Relaxed structures from a DFT study of SiMe2(NMe2)2 adsorbed on bare Cu(111)

They can include metastable forms and reference structures, such as a clean host or a free molecule. Learned potentials proposed many of the starting structures, and made any amorphous part.

A slab (C6Cu64H18N2Si), relaxed in r2SCAN+rVV10 with the first 32 atoms held:
91
Lattice="10.07 0 0 -5.035 8.7209 0 0 0 27" pbc="T T F"
Cu 0 1.454 5
Cu 2.518 1.454 5
Cu 5.035 1.454 5
Cu 7.553 1.454 5
Cu -1.259 3.634 5
Cu 1.259 3.634 5
Cu 3.776 3.634 5
Cu 6.294 3.634 5
Cu -2.518 5.814 5
Cu 0 5.814 5
Cu 2.518 5.814 5
Cu 5.035 5.814 5
Cu -3.776 7.994 5
Cu -1.259 7.994 5
Cu 1.259 7.994 5
Cu 3.776 7.994 5
Cu 1.259 0.727 7.056
Cu 3.776 0.727 7.056
Cu 6.294 0.727 7.056
Cu 8.811 0.727 7.056
Cu 0 2.907 7.056
Cu 2.518 2.907 7.056
Cu 5.035 2.907 7.056
Cu 7.553 2.907 7.056
Cu -1.259 5.087 7.056
Cu 1.259 5.087 7.056
Cu 3.776 5.087 7.056
Cu 6.294 5.087 7.056
Cu -2.518 7.267 7.056
Cu 0 7.267 7.056
Cu 2.518 7.267 7.056
Cu 5.035 7.267 7.056
Cu 2.482 0.019 9.085
Cu 4.998 0.026 9.085
Cu 7.513 0.019 9.083
Cu 10.032 0.019 9.087
Cu 1.221 2.202 9.08
Cu 3.738 2.225 9.126
Cu 6.255 2.223 9.124
Cu 8.774 2.202 9.08
Cu -0.038 4.389 9.071
Cu 2.505 4.373 9.125
Cu 7.488 4.372 9.124
Cu -1.295 6.562 9.082
Cu 1.22 6.562 9.081
Cu 3.739 6.56 9.082
Cu 6.255 6.56 9.083
Cu 4.997 4.358 9.182
Cu -0.049 1.475 11.108
Cu 2.456 1.464 11.091
Cu 4.987 1.47 11.103
Cu 7.516 1.463 11.091
Cu -1.286 3.663 11.084
Cu 1.188 3.663 11.084
Cu -0.048 5.846 11.116
Cu -2.557 5.863 11.092
Cu 2.459 5.865 11.093
Cu 4.986 5.877 11.097
Cu -3.826 8.029 11.126
Cu -1.307 8.023 11.118
Cu 1.21 8.023 11.117
Cu 3.727 8.029 11.123
Cu 3.713 3.662 11.335
Cu 6.259 3.66 11.335
H 4.971 0.79 13.437
H -1.549 3.292 13.543
H 1.45 3.311 13.546
H -2.379 5.425 13.485
H 2.289 5.438 13.49
H 2.468 1.874 13.634
H 7.495 1.861 13.632
N 6.462 3.721 13.649
N 3.512 3.73 13.652
H 3.985 5.803 13.779
H 5.997 5.796 13.78
C 2.348 2.89 14.013
C 7.621 2.876 14.009
C 3.181 5.116 14.041
C 6.799 5.106 14.038
C 4.979 1.246 14.434
Si 4.985 3.101 14.428
H 4.1 0.88 14.97
H 5.86 0.871 14.959
H 7.784 2.847 15.098
H 2.186 2.861 15.102
H 2.965 5.194 15.115
H 7.019 5.182 15.112
C 4.989 3.667 16.216
H 4.992 4.75 16.335
H 4.11 3.278 16.736
H 5.868 3.274 16.735

A slab (C6Cu64H18N2Si), relaxed in r2SCAN+rVV10 with the first 32 atoms held:
91
Lattice="10.07 0 0 -5.035 8.7209 0 0 0 27" pbc="T T F"
Cu 0 1.454 5
Cu 2.518 1.454 5
Cu 5.035 1.454 5
Cu 7.553 1.454 5
Cu -1.259 3.634 5
Cu 1.259 3.634 5
Cu 3.776 3.634 5
Cu 6.294 3.634 5
Cu -2.518 5.814 5
Cu 0 5.814 5
Cu 2.518 5.814 5
Cu 5.035 5.814 5
Cu -3.776 7.994 5
Cu -1.259 7.994 5
Cu 1.259 7.994 5
Cu 3.776 7.994 5
Cu 1.259 0.727 7.056
Cu 3.776 0.727 7.056
Cu 6.294 0.727 7.056
Cu 8.811 0.727 7.056
Cu 0 2.907 7.056
Cu 2.518 2.907 7.056
Cu 5.035 2.907 7.056
Cu 7.553 2.907 7.056
Cu -1.259 5.087 7.056
Cu 1.259 5.087 7.056
Cu 3.776 5.087 7.056
Cu 6.294 5.087 7.056
Cu -2.518 7.267 7.056
Cu 0 7.267 7.056
Cu 2.518 7.267 7.056
Cu 5.035 7.267 7.056
Cu 2.5 0.005 9.126
Cu 4.977 0.012 9.123
Cu 7.513 0.02 9.084
Cu 10.033 0.021 9.079
Cu 1.215 2.198 9.072
Cu 3.738 2.203 9.08
Cu 6.26 2.201 9.085
Cu 8.774 2.202 9.08
Cu -0.042 4.409 9.123
Cu 2.481 4.382 9.081
Cu 4.998 4.383 9.092
Cu 7.514 4.388 9.083
Cu 1.202 6.551 9.123
Cu 3.739 6.566 9.085
Cu 6.26 6.561 9.083
Cu -1.276 6.575 9.183
Cu -0.055 1.477 11.102
Cu 2.461 1.503 11.085
Cu 4.99 1.505 11.089
Cu 7.505 1.479 11.121
Cu -1.327 3.645 11.088
Cu 1.223 3.644 11.084
Cu 3.73 3.663 11.123
Cu 6.24 3.66 11.123
Cu -2.593 5.831 11.108
Cu 2.489 5.835 11.095
Cu 4.98 5.841 11.122
Cu -3.85 8.015 11.095
Cu 1.227 8.029 11.092
Cu 3.726 8.024 11.122
Cu -0.045 5.829 11.334
Cu -1.315 8.036 11.336
H -3.18 5.534 13.438
H 4.597 1.431 13.482
H 0.702 3.657 13.531
H 2.178 5.421 13.489
H 2.343 1.14 13.557
H -1.045 3.872 13.62
H -3.465 8.276 13.642
N 0.092 5.671 13.654
N -1.336 8.254 13.651
H 5.742 0.123 13.75
H 1.685 7.078 13.805
C 2.405 0.148 14.019
C 4.756 0.493 14.028
C -0.094 4.245 14.002
C 1.467 6.04 14.05
C -2.792 5.767 14.437
Si -1.167 6.662 14.431
H -2.696 4.825 14.982
H -3.545 6.368 14.95
H 2.305 0.272 15.109
H 4.734 0.716 15.104
H -0.045 4.079 15.09
H 1.638 5.871 15.122
C -0.669 6.938 16.217
H 0.279 7.463 16.333
H -0.583 5.98 16.737
H -1.435 7.518 16.738

A slab (C6Cu64H18N2Si), relaxed in r2SCAN+rVV10 with the first 32 atoms held:
91
Lattice="10.07 0 0 -5.035 8.7209 0 0 0 27" pbc="T T F"
Cu 0 1.454 5
Cu 2.518 1.454 5
Cu 5.035 1.454 5
Cu 7.553 1.454 5
Cu -1.259 3.634 5
Cu 1.259 3.634 5
Cu 3.776 3.634 5
Cu 6.294 3.634 5
Cu -2.518 5.814 5
Cu 0 5.814 5
Cu 2.518 5.814 5
Cu 5.035 5.814 5
Cu -3.776 7.994 5
Cu -1.259 7.994 5
Cu 1.259 7.994 5
Cu 3.776 7.994 5
Cu 1.259 0.727 7.056
Cu 3.776 0.727 7.056
Cu 6.294 0.727 7.056
Cu 8.811 0.727 7.056
Cu 0 2.907 7.056
Cu 2.518 2.907 7.056
Cu 5.035 2.907 7.056
Cu 7.553 2.907 7.056
Cu -1.259 5.087 7.056
Cu 1.259 5.087 7.056
Cu 3.776 5.087 7.056
Cu 6.294 5.087 7.056
Cu -2.518 7.267 7.056
Cu 0 7.267 7.056
Cu 2.518 7.267 7.056
Cu 5.035 7.267 7.056
Cu 2.475 0.049 9.123
Cu 4.999 0.021 9.08
Cu 7.516 0.022 9.092
Cu 10.032 0.026 9.083
Cu 3.72 2.191 9.122
Cu 6.257 2.206 9.083
Cu 8.778 2.2 9.082
Cu -0.018 4.365 9.125
Cu 2.458 4.373 9.124
Cu 4.996 4.381 9.084
Cu 7.515 4.382 9.078
Cu -1.303 6.559 9.072
Cu 1.221 6.563 9.081
Cu 3.742 6.561 9.086
Cu 6.255 6.563 9.081
Cu 1.242 2.214 9.183
Cu -0.074 1.467 11.108
Cu 5.009 1.474 11.09
Cu 7.499 1.48 11.121
Cu -1.334 3.653 11.091
Cu 3.743 3.672 11.092
Cu 6.243 3.664 11.12
Cu -2.573 5.838 11.102
Cu 4.987 5.84 11.124
Cu -0.057 5.863 11.084
Cu 2.472 5.863 11.094
Cu -3.842 8.005 11.091
Cu -1.294 8.005 11.084
Cu 1.212 8.024 11.123
Cu 3.723 8.019 11.123
Cu 2.476 1.47 11.334
Cu 1.2 3.671 11.335
H -0.615 1.083 13.438
H 4.744 1.167 13.482
H -0.292 5.415 13.538
H 1.962 5.8 13.492
H -1.685 8.077 13.542
N 2.65 1.34 13.649
H -0.993 3.798 13.621
H -3.44 8.212 13.638
N 1.134 3.869 13.652
H 4.186 2.811 13.762
H 3.151 4.54 13.795
C 4.011 1.77 14.031
C -0.189 4.428 14.004
C 2.145 4.872 14.047
C -2.505 8.632 14.012
C -0.231 1.325 14.436
Si 1.358 2.283 14.429
H -0.094 0.384 14.973
H -1.006 1.89 14.959
H 4.192 1.632 15.106
H -0.304 4.55 15.093
H 2.09 5.099 15.12
H -2.442 8.479 15.101
C 1.845 2.575 16.216
H 2.774 3.134 16.333
H 1.965 1.621 16.736
H 1.058 3.126 16.737

A slab (C6Cu64H18N2Si), relaxed in rev-vdW-DF2 with the first 32 atoms held:
91
Lattice="10.204 0 0 -5.102 8.8369 0 0 0 27.3591" pbc="T T F"
Cu 0 1.473 5.066
Cu 2.551 1.473 5.066
Cu 5.102 1.473 5.066
Cu 7.653 1.473 5.066
Cu -1.276 3.682 5.066
Cu 1.276 3.682 5.066
Cu 3.826 3.682 5.066
Cu 6.378 3.682 5.066
Cu -2.551 5.891 5.066
Cu 0 5.891 5.066
Cu 2.551 5.891 5.066
Cu 5.102 5.891 5.066
Cu -3.826 8.1 5.066
Cu -1.276 8.1 5.066
Cu 1.276 8.1 5.066
Cu 3.826 8.1 5.066
Cu 1.276 0.737 7.15
Cu 3.826 0.737 7.15
Cu 6.378 0.737 7.15
Cu 8.928 0.737 7.15
Cu 0 2.946 7.15
Cu 2.551 2.946 7.15
Cu 5.102 2.946 7.15
Cu 7.653 2.946 7.15
Cu -1.276 5.155 7.15
Cu 1.276 5.155 7.15
Cu 3.826 5.155 7.15
Cu 6.378 5.155 7.15
Cu -2.551 7.364 7.15
Cu 0 7.364 7.15
Cu 2.552 7.364 7.15
Cu 5.102 7.364 7.15
Cu 2.518 0.018 9.204
Cu 5.067 0.025 9.203
Cu 7.617 0.017 9.201
Cu 10.169 0.018 9.207
Cu 1.24 2.23 9.199
Cu 8.895 2.229 9.198
Cu 3.791 2.253 9.243
Cu 6.341 2.251 9.241
Cu -0.035 4.446 9.19
Cu 2.542 4.429 9.241
Cu 7.59 4.428 9.242
Cu -1.308 6.648 9.201
Cu 1.238 6.648 9.199
Cu 3.794 6.646 9.2
Cu 6.342 6.646 9.201
Cu 5.067 4.414 9.3
Cu 2.497 1.484 11.241
Cu 5.058 1.489 11.248
Cu 7.621 1.48 11.237
Cu -1.299 3.709 11.231
Cu 1.212 3.71 11.231
Cu -2.585 5.934 11.239
Cu 2.497 5.939 11.235
Cu 5.061 5.949 11.245
Cu -0.043 1.494 11.26
Cu -0.043 5.921 11.267
Cu -3.87 8.132 11.277
Cu -1.318 8.127 11.268
Cu 1.231 8.127 11.266
Cu 3.784 8.132 11.272
Cu 3.772 3.711 11.487
Cu 6.345 3.704 11.487
H 4.977 0.846 13.613
H -1.606 3.26 13.737
H 1.497 3.458 13.74
H -2.389 5.419 13.703
H 2.405 5.567 13.689
H 7.533 1.844 13.846
H 2.475 1.983 13.873
N 6.543 3.739 13.886
N 3.577 3.815 13.883
H 6.12 5.832 14.009
H 4.125 5.88 13.966
C 7.69 2.864 14.224
C 2.38 3.016 14.235
C 3.294 5.221 14.246
C 6.914 5.12 14.267
C 4.991 1.276 14.63
Si 5.042 3.14 14.659
H 4.093 0.916 15.157
H 5.867 0.865 15.154
H 7.877 2.828 15.318
H 2.191 3.01 15.329
H 7.144 5.2 15.347
H 3.083 5.332 15.328
C 5.056 3.682 16.465
H 5.087 4.772 16.599
H 4.159 3.307 16.981
H 5.929 3.256 16.983

A slab (C6Cu64H18N2Si), relaxed in vdW-DF2 with the first 32 atoms held:
91
Lattice="10.6168 0 0 -5.3084 9.1944 0 0 0 28.4661" pbc="T T F"
Cu 0 1.533 5.271
Cu 2.655 1.533 5.271
Cu 5.308 1.533 5.271
Cu 7.963 1.533 5.271
Cu -1.327 3.831 5.271
Cu 1.327 3.831 5.271
Cu 3.981 3.831 5.271
Cu 6.636 3.831 5.271
Cu -2.655 6.13 5.271
Cu 0 6.13 5.271
Cu 2.655 6.13 5.271
Cu 5.308 6.13 5.271
Cu -3.981 8.428 5.271
Cu -1.327 8.428 5.271
Cu 1.327 8.428 5.271
Cu 3.981 8.428 5.271
Cu 1.327 0.766 7.439
Cu 3.981 0.766 7.439
Cu 6.636 0.766 7.439
Cu 9.289 0.766 7.439
Cu 0 3.065 7.439
Cu 2.655 3.065 7.439
Cu 5.308 3.065 7.439
Cu 7.963 3.065 7.439
Cu -1.327 5.363 7.439
Cu 1.327 5.363 7.439
Cu 3.981 5.363 7.439
Cu 6.636 5.363 7.439
Cu -2.655 7.662 7.439
Cu 0 7.662 7.439
Cu 2.655 7.662 7.439
Cu 5.308 7.662 7.439
Cu 2.631 0.011 9.58
Cu 5.286 0.014 9.58
Cu 7.937 0.012 9.581
Cu 10.591 0.012 9.584
Cu 1.302 2.312 9.578
Cu 3.958 2.325 9.6
Cu 6.611 2.325 9.602
Cu 9.266 2.311 9.578
Cu -0.024 4.615 9.573
Cu 2.643 4.607 9.599
Cu 5.285 4.601 9.622
Cu 7.923 4.604 9.603
Cu -1.348 6.909 9.579
Cu 1.303 6.909 9.58
Cu 3.956 6.91 9.58
Cu 6.611 6.909 9.579
Cu -0.025 1.543 11.735
Cu 2.625 1.537 11.717
Cu 5.284 1.534 11.721
Cu 7.944 1.536 11.722
Cu -1.341 3.844 11.715
Cu 1.293 3.846 11.715
Cu -0.023 6.144 11.739
Cu -2.671 6.153 11.714
Cu 2.624 6.153 11.725
Cu 5.282 6.163 11.719
Cu -4.006 8.446 11.742
Cu -1.351 8.44 11.739
Cu 1.303 8.44 11.741
Cu 3.956 8.444 11.746
Cu 3.959 3.846 11.821
Cu 6.607 3.842 11.838
H 5.328 1.089 14.466
H 1.781 3.441 14.478
H -1.814 3.618 14.493
H 2.605 5.628 14.545
H -2.74 5.724 14.465
H 2.813 2.033 14.707
H 7.866 2.157 14.797
H 6.185 6.034 14.822
N 3.792 3.917 14.938
N 6.751 3.977 14.877
C 2.602 3.035 15.076
C 7.998 3.195 15.103
C 7.039 5.418 15.099
H 4.227 6.001 15.114
C 3.391 5.315 15.239
C 5.334 1.424 15.508
Si 5.296 3.302 15.664
H 4.47 0.978 16.007
H 6.228 1.014 15.984
H 2.25 2.964 16.119
H 7.312 5.637 16.144
H 8.329 3.218 16.155
H 3.001 5.423 16.263
C 5.325 3.768 17.507
H 5.297 4.849 17.665
H 4.463 3.339 18.029
H 6.227 3.387 17.996
